Relaxed surfaces of ZnCu3Be8 (R3m)

Miller indices refer to the conventional cell with roughly a = 4.2 Å, c = 20.8 Å. A slab's termination, or an adsorbate's site, needn't be the most stable one. Unless it was free, the lattice is the bulk crystal's, which may come from another functional.

A (0001) slab (16 Be, 6 Cu and 2 Zn atoms), relaxed in r2SCAN with the first 8 atoms held:
24
Lattice="4.2492 0 0 -2.1246 3.6799 0 0 0 26.6817" pbc="T T F"
Be 0 0 10.968
Cu 0 2.453 11.402
Be 1.065 0.615 12.673
Be 3.184 0.615 12.673
Be 2.125 2.45 12.673
Zn 0 2.453 14.008
Be 2.125 1.227 14.445
Cu 0 0 14.88
Zn 0 0 7.192
Be 0 2.453 7.47
Cu 2.125 1.227 7.975
Be 0 1.245 9.262
Be -1.046 3.057 9.262
Be 1.046 3.057 9.262
Cu 2.125 1.227 10.556
Be 2.125 0.009 16.212
Be 1.07 1.835 16.212
Be 3.179 1.835 16.212
Cu 0 0 17.436
Be 0 2.453 17.932
Cu 2.125 1.227 18.405
Be 0 1.184 19.579
Be -1.099 3.088 19.579
Be 1.099 3.088 19.579

A (0001) slab (16 Be, 6 Cu and 2 Zn atoms), relaxed in r2SCAN with the first 8 atoms held:
24
Lattice="4.2492 0 0 -2.1246 3.6799 0 0 0 26.6968" pbc="T T F"
Zn 2.125 1.227 11.817
Be 0 0 12.254
Cu 0 2.453 12.688
Be 1.056 0.609 14.008
Be 3.194 0.609 14.008
Be 2.125 2.461 14.008
Cu 0 2.453 15.283
Be 2.125 1.227 15.715
Be 2.125 0.04 7.083
Be 1.097 1.82 7.083
Be 3.152 1.82 7.083
Cu 0 0 8.283
Be 0 2.453 8.743
Cu 2.125 1.227 9.237
Be 0 1.222 10.468
Be -1.066 3.069 10.468
Be 1.066 3.069 10.468
Cu 0 0 16.148
Be -1.05 1.847 17.42
Be 1.05 1.847 17.42
Be 0 3.666 17.42
Zn 0 0 18.847
Be 0 2.453 19.235
Cu 2.125 1.227 19.373

A (10-11) slab (24 Be, 9 Cu and 3 Zn atoms), relaxed in r2SCAN with the first 14 atoms held:
36
Lattice="4.2492 0 0 -2.1246 7.0459 0 0 0 24.3327" pbc="T T F"
Be 2.125 5.759 10.015
Zn 2.125 1.921 10.694
Be 0 0.607 10.929
Be -1.056 4.186 10.92
Be 1.056 4.186 10.92
Cu 0 6.4 11.148
Be 0 2.565 11.826
Cu 2.125 5.761 12.506
Be 1.06 0.927 12.736
Be 3.19 0.927 12.736
Be 0 4.505 12.72
Cu 2.125 3.206 12.958
Be 0 6.4 13.639
Zn 0 2.562 14.318
Zn 0 1.328 7.102
Be -1.033 3.621 7.333
Be 1.033 3.621 7.333
Be 0 6.802 7.292
Cu 2.125 5.794 7.675
Be 2.125 1.894 8.038
Cu 0 5.097 8.895
Be 1.072 0.299 9.093
Be 3.178 0.299 9.093
Be 2.125 3.869 9.084
Cu 0 2.571 9.373
Be 2.125 1.231 14.613
Be -1.07 4.853 14.569
Be 1.07 4.853 14.569
Cu 2.125 7.041 14.72
Be 2.125 3.223 15.48
Cu 0 6.449 16.171
Be 1.04 1.668 16.433
Be 3.209 1.668 16.433
Cu 0 3.868 16.407
Be 2.125 5.076 16.427
Be 2.125 7.032 17.07
